Relaxed structures: amorphous Si41Ge27B16P16 oxide

A learned potential made each cell by melting and quenching, and DFT then relaxed it at 0 K.

A cell of the glass, with its volume free (B5Ge9O66P5Si14), relaxed in r2SCAN+rVV10:
99
Lattice="11.2199 0 0 0 11.2199 0 0 0 11.2199" pbc="T T T"
O 10.613 10.538 0.007
Si 9.588 9.278 0.132
Ge 0.513 7.264 0.313
O 5.797 8.504 0.298
O 0.177 5.553 0.41
O 10.317 8.093 0.962
O 8.239 9.7 0.952
Si 6.559 3.121 1.175
Si 7.866 5.846 1.247
O 4.965 2.847 1.293
O 6.712 4.722 1.282
O 1.855 7.662 1.354
Ge 3.796 4.12 1.528
O 10.999 3.234 1.62
Ge 6.94 8.72 1.592
Si 10.748 4.823 1.708
O 9.19 5.183 1.869
O 1.228 1.066 2.078
O 2.335 3.452 2.09
O 7.437 7.141 2.113
O 7.418 2.356 2.284
Si 1.017 2.617 2.487
O 4.202 5.402 2.628
O 2.162 9.903 2.663
Si 1.751 8.361 2.839
O 0.341 5.312 3.007
O 6.201 9.298 3.119
Si 1.692 0.078 3.3
O 0.236 8.257 3.383
O 7.458 0.099 3.542
Si 7.868 1.691 3.681
O 9.438 1.735 3.849
B 4.749 5.186 3.882
O 2.72 7.72 3.956
O 5.001 0.048 4.067
O 2.813 0.857 4.117
O 0.661 2.688 4.099
O 5.701 4.233 4.077
P 6.282 10.499 4.109
B 0.542 5.721 4.281
O 0.365 11.114 4.253
B 10.675 7.803 4.402
Ge 10.871 1.403 4.78
B 3.985 0.889 4.885
O 1.734 5.475 4.886
O 4.32 5.914 4.948
O 10.824 6.531 4.886
O 9.749 8.624 4.948
O 7.126 2.298 4.967
O 4.476 2.203 5.111
Si 2.867 6.617 5.14
Si 5.762 3.119 5.283
O 6.678 10.108 5.526
O 3.831 0.209 6.198
O 10.607 1.422 6.511
Si 9.411 8.958 6.485
O 2.719 7.162 6.65
O 9.4 10.581 6.551
O 5.869 3.836 6.726
O 4.83 8.603 6.737
O 7.975 8.272 6.853
O 1.585 10.42 6.944
Ge 6.446 9.083 7.019
P 2.704 0.09 7.213
B 10.13 0.324 7.203
O 10.496 8.323 7.515
O 2.223 1.584 7.613
O 5.39 6.299 7.678
Ge 4.001 7.381 7.839
Si 5.845 4.802 7.992
O 10.368 0.127 8.534
O 5.451 1.328 8.571
O 8.173 2.187 8.622
O 3.473 10.907 8.569
O 7.28 4.963 8.694
O 6.596 9.573 8.723
O 9.653 6.237 8.884
O 3.054 6.108 9.002
Si 10.309 7.731 8.996
O 4.733 4.212 9.111
Ge 2.066 2.118 9.278
O 2.225 3.858 9.305
P 4.48 0.645 9.403
O 4.08 8.306 9.368
P 3.402 4.813 9.641
Si 8.508 5.395 9.625
O 0.512 7.657 9.821
O 9.299 8.703 9.854
P 8.332 2.558 10.017
Ge 5.404 9.232 9.973
Ge 10.549 0.673 10.147
O 3.473 1.569 10.192
O 0.697 1.75 10.241
O 9.053 3.96 10.236
O 4.952 10.877 10.509
O 9.217 1.577 10.857
O 7.033 2.642 10.898
O 8.047 6.275 10.912
O 3.513 4.931 11.176

A cell of the glass, with its volume free (B6Ge9O68P6Si13), relaxed in r2SCAN+rVV10:
102
Lattice="11.0059 0 0 0 11.0059 0 0 0 11.0059" pbc="T T T"
B 10.29 0.626 0.048
O 0.025 5.79 0.134
O 6.82 8.607 0.265
O 0.095 1.623 0.408
Si 3.468 5.647 0.609
O 9.593 10.855 0.893
B 3.788 10.614 1.078
O 2.396 2.483 1.204
O 8.619 3.737 1.236
O 0.826 7.906 1.3
O 4.719 9.617 1.284
O 4.327 0.996 1.513
O 2.222 5.335 1.579
O 4.759 5.94 1.576
Si 6.258 9.351 1.584
Si 0.89 2.153 1.72
Ge 0.652 6.188 1.749
O 2.514 10.417 1.708
O 7.173 10.668 1.826
Ge 1.814 8.957 2.226
Si 8.702 10.957 2.233
O 0.252 3.527 2.258
Ge 9.667 4.18 2.557
O 10.142 5.854 2.658
O 8.773 1.449 2.835
O 0.74 1.045 2.885
O 4.708 3.482 2.893
O 3.182 7.978 2.919
O 6.376 8.524 2.982
Ge 4.238 1.811 3.099
Ge 4.96 5.175 3.126
O 9.284 9.899 3.286
O 0.882 9.343 3.613
O 5.683 1.062 3.823
O 6.509 5.497 3.819
O 1.377 6.495 3.773
B 8.478 2.194 3.929
O 8.905 3.489 3.993
P 2.726 7.045 4.067
O 2.94 1.698 4.223
O 3.832 5.985 4.294
Si 10.494 9.68 4.342
Ge 1.356 0.873 4.539
Si 6.166 8.954 4.522
O 4.594 9.437 4.69
O 7.759 1.684 5.006
O 6.984 10.311 4.955
P 6.46 0.801 5.149
O 10.891 0.023 5.169
Si 7.028 6.127 5.242
O 8.645 6.144 5.173
O 10.038 8.438 5.225
O 0.731 2.46 5.347
O 6.502 7.672 5.412
O 2.749 7.942 5.395
O 2.439 10.485 5.416
P 3.421 9.393 5.704
Si 9.746 7.053 5.965
O 0.169 6.262 6.165
O 5.756 1.025 6.403
O 6.361 5.27 6.434
P 0.562 2.768 6.817
O 3.974 9.329 7.087
O 10.099 3.022 7.2
O 1.389 4.013 7.194
O 7.577 3.504 7.391
B 6.463 4.32 7.399
O 9.113 7.314 7.382
O 1.068 1.557 7.594
Ge 0.76 5.628 7.657
O 8.623 1.055 7.936
O 9.376 9.649 8.048
O 3.002 0.42 8.114
Si 8.743 2.697 8.097
O 5.477 4.163 8.329
O 2.07 6.493 8.406
B 2.13 1.369 8.505
B 8.937 8.144 8.488
O 10.492 5.298 8.743
O 4.526 7.048 8.717
O 7.54 8.205 8.786
P 8.996 10.857 8.846
Ge 3.784 10.075 8.874
P 3.171 7.274 9.206
O 2.649 8.757 9.238
O 5.439 9.84 9.269
O 2.146 2.137 9.594
O 9.812 7.776 9.601
O 10.194 0.378 9.681
O 8.789 3.039 9.674
Si 6.818 9.205 9.763
O 7.81 10.587 9.781
Si 5.209 3.781 9.874
Si 9.986 6.229 10.011
O 4.815 2.227 10.077
O 8.522 5.61 10.342
O 3.923 4.544 10.524
O 3.468 10.95 10.639
O 6.533 4.034 10.745
O 2.997 6.93 10.728
Si 8.134 4.112 10.757
Ge 3.338 1.749 10.882

A cell of the glass, with its volume free (B5Ge9O66P5Si14), relaxed in r2SCAN+rVV10:
99
Lattice="11.4847 0 0 0 11.4847 0 0 0 11.4847" pbc="T T T"
O 6.256 4.887 0.02
Ge 4.425 7.578 0.028
Ge 1.457 8.553 0.276
O 8.845 8.815 0.33
O 1.203 10.289 0.432
O 6.391 2.351 0.535
O 10.346 5.761 0.535
O 7.911 11.354 0.572
Ge 2.575 11.298 0.807
O 3.089 8.392 0.884
O 2.22 1.54 1.008
O 0.14 3.367 1.156
Si 3.379 2.63 1.291
O 0.181 7.989 1.289
P 6.169 5.606 1.399
O 4.929 6.439 1.489
O 7.494 6.316 1.638
B 5.926 2.095 1.791
Si 10.978 6.63 1.771
Ge 8.405 10.248 1.849
O 4.617 1.904 2.084
O 2.795 3.841 2.197
O 10.13 10.302 2.254
Ge 1.098 4.134 2.377
O 3.196 10.899 2.442
O 6.076 4.517 2.506
O 0.66 5.786 2.564
O 7.583 8.925 2.701
O 6.813 2.317 2.835
O 9.839 6.997 2.853
Ge 8.152 7.322 2.987
B 6.907 3.61 3.164
O 7.945 11.444 3.168
O 0.992 10.387 3.4
O 11.009 1.044 3.533
Si 10.916 10.859 3.52
O 1.991 1.15 3.781
O 0.604 3.268 3.825
P 2.385 11.022 3.752
O 7.722 4 4.198
P 0.648 1.818 4.259
O 7.637 6.745 4.562
Ge 7.405 0.216 4.768
O 5.687 0.482 5
O 10.428 10.519 5.002
O 3.026 10.578 4.964
O 8.123 1.8 5.383
O 5.919 3.037 5.5
P 7.464 3.193 5.536
O 9.452 8.231 5.533
O 0.535 1.771 5.746
Si 8.629 6.871 5.877
O 7.988 10.507 5.912
Si 5.153 1.638 6.017
Si 9.431 9.765 6.023
O 3.615 1.961 6.082
O 9.585 5.597 6.119
O 1.86 4.036 6.273
O 7.895 3.99 6.701
Ge 2.044 2.278 6.875
O 7.888 7.208 7.316
O 1.838 0.596 7.447
O 5.93 1.388 7.425
Si 9.597 4.588 7.487
O 9.921 9.798 7.556
Si 1.293 4.535 7.727
O 11.208 4.884 7.817
O 9.629 2.968 7.927
O 2.071 5.8 8.414
O 1.659 3.087 8.47
B 8.321 6.73 8.529
B 10.741 9.655 8.627
Si 0.994 0.25 8.748
O 8.855 5.499 8.679
O 0.486 10.19 8.698
Si 5.616 1.51 8.985
O 11.185 1.142 9.064
O 4.047 1.186 9.142
Si 9.988 2.186 9.287
O 5.899 3.039 9.53
O 8.245 7.561 9.674
O 10.296 8.949 9.76
O 8.136 10.09 9.764
O 6.394 0.445 9.882
O 8.813 1.238 9.906
O 2.02 0.355 10.004
Si 2.095 6.233 9.969
B 3.375 0.473 10.062
O 1.379 7.694 10.225
P 8.831 8.823 10.316
O 10.24 3.365 10.37
Si 7.84 0.079 10.455
O 3.608 6.315 10.541
O 1.262 5.07 10.782
O 5.786 8.368 11.016
Si 5.617 3.418 11.059
O 3.95 11.393 11.189
Ge 11.214 4.413 11.292
O 4.049 3.317 11.45

A cell of the glass, with its volume free (B5Ge9O66P5Si14), relaxed in r2SCAN+rVV10:
99
Lattice="11.2911 0 0 0 11.2911 0 0 0 11.2911" pbc="T T T"
O 5.155 3.298 0.09
O 3.503 7.677 0.108
O 3.812 0.812 0.157
O 6.623 0.836 0.16
P 10.127 0.261 0.528
O 2.558 5.02 0.499
Si 2.132 8.309 0.695
O 2.236 9.927 0.711
Ge 4.379 2.135 1.117
O 5.812 6.872 1.091
O 9.732 7.871 1.08
O 10.953 1.324 1.38
O 8.945 11.063 1.401
Ge 7.475 0.797 1.678
O 8.427 2.278 1.915
O 3.18 2.892 2.166
Ge 2.573 4.571 2.241
O 1.758 7.886 2.215
O 5.748 1.885 2.299
O 0.798 4.573 2.403
B 9.531 8.027 2.419
O 5.864 4.404 2.509
Ge 5.32 6.047 2.544
O 3.598 5.973 2.617
B 0.156 1.14 2.664
O 8.239 8.217 2.854
O 4.404 10.787 2.861
B 8.547 3.061 3.024
O 6.988 10.987 2.968
O 0.453 11.152 3.019
O 9.605 3.908 3.201
O 10.567 7.971 3.312
Si 6.02 3.108 3.412
O 0.262 2.2 3.516
Si 11.182 3.783 3.484
Si 0.875 8.038 3.54
P 5.614 10.704 3.678
O 7.543 3.017 3.961
O 6.134 6.644 3.955
B 1.228 10.715 4.067
Ge 7.116 8.054 4.163
O 5.873 9.287 4.273
O 1.271 9.379 4.343
O 2.578 4.598 4.413
O 1.252 6.791 4.534
O 5.053 2.908 4.669
O 1.893 0.341 4.804
O 5.632 0.338 4.93
O 0.178 4.556 4.95
P 1.509 5.379 5.107
Si 5.151 1.676 5.717
O 7.796 7.817 5.76
Si 2.507 0.382 6.288
O 3.719 1.435 6.373
O 7.927 10.293 6.419
O 1.811 5.644 6.6
O 2.985 10.168 6.614
O 6.238 2.005 6.835
P 8.251 8.919 6.79
O 9.766 8.587 6.927
O 1.423 0.929 7.322
O 3.426 7.596 7.616
O 0.917 7.961 7.733
Si 2.016 6.795 7.792
Ge 3.678 9.305 7.931
O 5.387 9.572 7.91
O 7.661 8.429 8.172
Ge 10.807 8.774 8.324
Si 6.515 2.149 8.401
O 10.556 5.443 8.422
O 11.173 10.451 8.462
Si 0.548 0.615 8.624
O 10.71 1.774 8.622
O 8.097 2.013 8.65
O 5.952 3.587 8.893
Si 6.432 9.076 9.036
O 2.047 6.067 9.204
O 5.834 0.943 9.25
Si 9.435 2.182 9.489
O 3.354 3.618 9.472
O 3.131 9.914 9.474
P 10.541 4.828 9.747
O 10 8.169 9.728
O 1.454 0.792 9.971
O 9.44 3.742 9.994
Si 4.856 4.038 9.984
O 5.759 8.011 10.02
O 6.968 10.276 9.989
O 0.518 3.96 10.121
B 6.486 0.232 10.234
Ge 2.129 4.644 10.18
O 4.871 5.637 10.211
Ge 2.622 11.036 10.731
O 9.416 1.197 10.779
O 10.361 5.842 10.928
Si 4.942 7.043 11.012
Si 10.585 7.482 11.068
O 0.879 7.771 11.109
O 10.908 10.454 11.267

A cell of the glass, with its volume free (B6Ge9O68P6Si13), relaxed in r2SCAN+rVV10:
102
Lattice="11.2492 0 0 0 11.2492 0 0 0 11.2492" pbc="T T T"
O 10.539 5.016 0.134
O 6.477 2.865 0.221
P 4.733 10.937 0.201
P 7.922 2.306 0.343
O 10.8 7.769 0.347
O 1.797 0.694 0.514
Si 6.03 6.558 0.577
O 11.028 2.751 0.705
Ge 3.004 1.935 0.837
O 5.353 9.848 1.115
O 4.288 0.767 1.221
O 4.741 7.319 1.262
O 7.16 6.001 1.578
O 8.148 2.046 1.851
Si 10.989 7.544 1.93
Si 0.469 2.54 2.121
O 2.121 2.68 2.12
Si 4.625 8.715 2.092
O 0.985 6.506 2.187
O 3.171 9.389 2.34
O 9.566 7.006 2.505
O 0.251 8.927 2.65
O 11.165 1.124 2.737
Si 8.263 6.081 2.757
O 8.73 4.572 3.054
O 0.071 3.676 3.205
B 1.894 6.401 3.216
Ge 8.176 2.974 3.382
O 5.541 8.506 3.379
Ge 1.822 9.043 3.427
O 2.232 5.152 3.67
O 2.375 7.459 3.928
O 7.442 6.678 4.011
Si 10.384 0.959 4.147
O 6.652 2.907 4.174
Si 0.868 4.535 4.282
O 9.509 10.84 4.299
O 9.368 2.204 4.385
Si 6.569 7.941 4.464
O 11.192 5.82 4.748
O 7.051 0.48 4.836
O 7.611 9.09 4.835
O 1.556 10.028 4.808
Si 8.114 10.577 5.095
O 0.251 0.997 5.318
O 1.246 3.632 5.577
O 4.629 10.144 5.566
Ge 6.567 1.997 5.737
O 5.705 7.328 5.71
Si 1.392 0 5.851
O 2.86 0.693 6.002
P 4.225 0.005 6.432
Ge 10.983 6.37 6.387
O 5.157 1.229 6.534
O 6.121 3.555 6.492
O 9.328 6.855 6.67
O 8.438 10.54 6.739
O 0.945 7.525 6.89
O 8.023 1.763 6.97
P 1.23 3.999 7.103
P 5.556 7.237 7.23
O 11.168 4.87 7.285
O 0.977 10.788 7.342
O 2.456 4.594 7.613
O 5.249 5.778 7.604
O 4.42 8.118 7.635
P 8.347 0.482 7.725
O 0.777 2.662 7.744
Si 6.141 4.383 7.824
O 6.944 7.604 7.849
O 3.988 10.869 7.943
Ge 8.356 6.491 8.084
O 7.651 4.909 8.154
O 9.75 0.54 8.379
Si 0.987 7.961 8.48
Ge 11.081 10.609 8.627
O 10.873 8.895 8.661
O 7.278 0.221 8.758
Ge 3.934 9.409 8.937
O 2.304 8.744 8.976
B 0.512 2.638 9.117
O 5.544 3.579 9.092
O 0.713 6.633 9.367
O 10.802 3.386 9.649
O 9.116 6.805 9.58
O 5.436 8.978 9.71
O 1.355 1.79 9.774
B 7.197 11.208 10.223
O 0.299 10.959 10.257
B 6.62 8.839 10.366
Ge 10.6 6.462 10.454
O 7.52 9.857 10.509
O 5.816 0.318 10.595
B 1.116 0.735 10.6
O 3.598 10.431 10.566
Si 5.3 3.714 10.674
O 8.075 0.947 10.914
O 6.853 7.61 10.926
O 8.857 3.341 11.031
B 10.386 3.634 11.014
O 3.86 3.106 11.116
O 5.415 5.275 11.058

A cell of the glass, with its volume free (B5Ge9O66P5Si14), relaxed in r2SCAN+rVV10:
99
Lattice="11.3257 0 0 0 11.3257 0 0 0 11.3257" pbc="T T T"
O 2.233 7.637 0.198
Si 3.501 8.645 0.219
O 5.725 3.705 0.584
O 9.165 6.896 0.594
P 7.086 3.037 0.713
O 3.169 10.136 0.73
O 10.567 10.38 0.778
O 0.267 3.863 0.918
O 4.671 8.054 1.133
O 8.125 4.036 1.303
O 1.603 1.049 1.629
O 7.076 1.816 1.672
O 7.213 8.808 1.689
Ge 3.122 0.141 1.832
O 4.53 1.159 1.83
O 6.355 6.272 1.801
B 11.269 4.587 1.979
O 11.18 5.979 2.018
Si 5.963 7.811 2.034
Si 9.866 6.912 2.052
B 7.399 10.058 2.234
Si 10.142 10.013 2.29
Ge 7.486 5.196 2.543
O 10.237 8.409 2.546
O 8.631 10.558 2.467
Si 5.945 1.062 2.624
O 6.301 10.8 2.577
O 8.805 6.194 3.094
O 10.967 3.921 3.163
Ge 1.107 0.565 3.283
O 11.039 10.847 3.351
O 2.627 10.983 3.494
O 6.644 4.148 3.606
O 5.666 8.092 3.599
O 5.978 1.655 4.102
O 1.001 1.934 4.357
Si 0.07 3.234 4.519
Si 6.045 8.846 4.95
Ge 6.317 3.182 5.031
O 7.552 9.488 5.05
O 4.939 9.957 5.312
O 10.137 2.893 5.435
O 0.906 4.433 5.371
O 9.167 0.456 5.891
O 4.819 3.327 5.923
O 7.653 2.708 6.025
O 6.564 5.224 5.985
O 6.001 7.682 6.104
Si 9.077 2.035 6.307
Ge 7.988 10.601 6.361
O 8.342 6.919 6.528
O 3.972 0.775 6.629
O 10.856 6.186 6.615
P 6.814 6.502 6.644
Si 5.068 10.937 6.61
O 6.562 0.219 6.679
P 0.659 5.117 6.71
O 1.963 5.91 6.981
Ge 4.353 2.364 7.306
Si 9.451 6.239 7.511
O 3.406 7.812 7.627
O 0.298 4.122 7.781
O 8.973 4.743 7.842
O 8.284 9.633 7.779
O 9.48 2.127 7.892
O 4.967 9.937 7.891
O 0.588 0.543 7.951
O 2.89 3.044 7.99
O 6.538 6.61 8.167
P 2.62 6.633 8.28
O 2.417 10.16 8.312
Si 3.706 9.198 8.506
O 5.504 2.044 8.6
Ge 10.055 3.576 8.633
O 9.682 7.004 8.905
P 1.535 11.318 8.907
O 1.428 7.368 8.962
O 5.802 4.591 9.094
O 3.353 5.71 9.119
B 8.704 9.558 9.074
B 6.545 5.676 9.218
O 9.832 10.189 9.505
O 2.51 1.006 9.566
Si 2.561 2.687 9.568
Ge 5.514 3.138 10.031
O 4.011 8.776 10.013
O 8.001 8.772 9.984
O 1.239 3.328 10.127
O 0.956 10.603 10.179
O 10.255 3.883 10.285
O 7.331 5.96 10.29
Ge 8.596 7.166 10.322
O 3.831 2.98 10.509
O 7.312 2.562 10.589
O 0.577 5.623 10.647
Si 1.014 7.12 10.575
Si 10.931 9.852 10.639
B 0.317 4.184 10.844
O 11.177 8.252 10.759
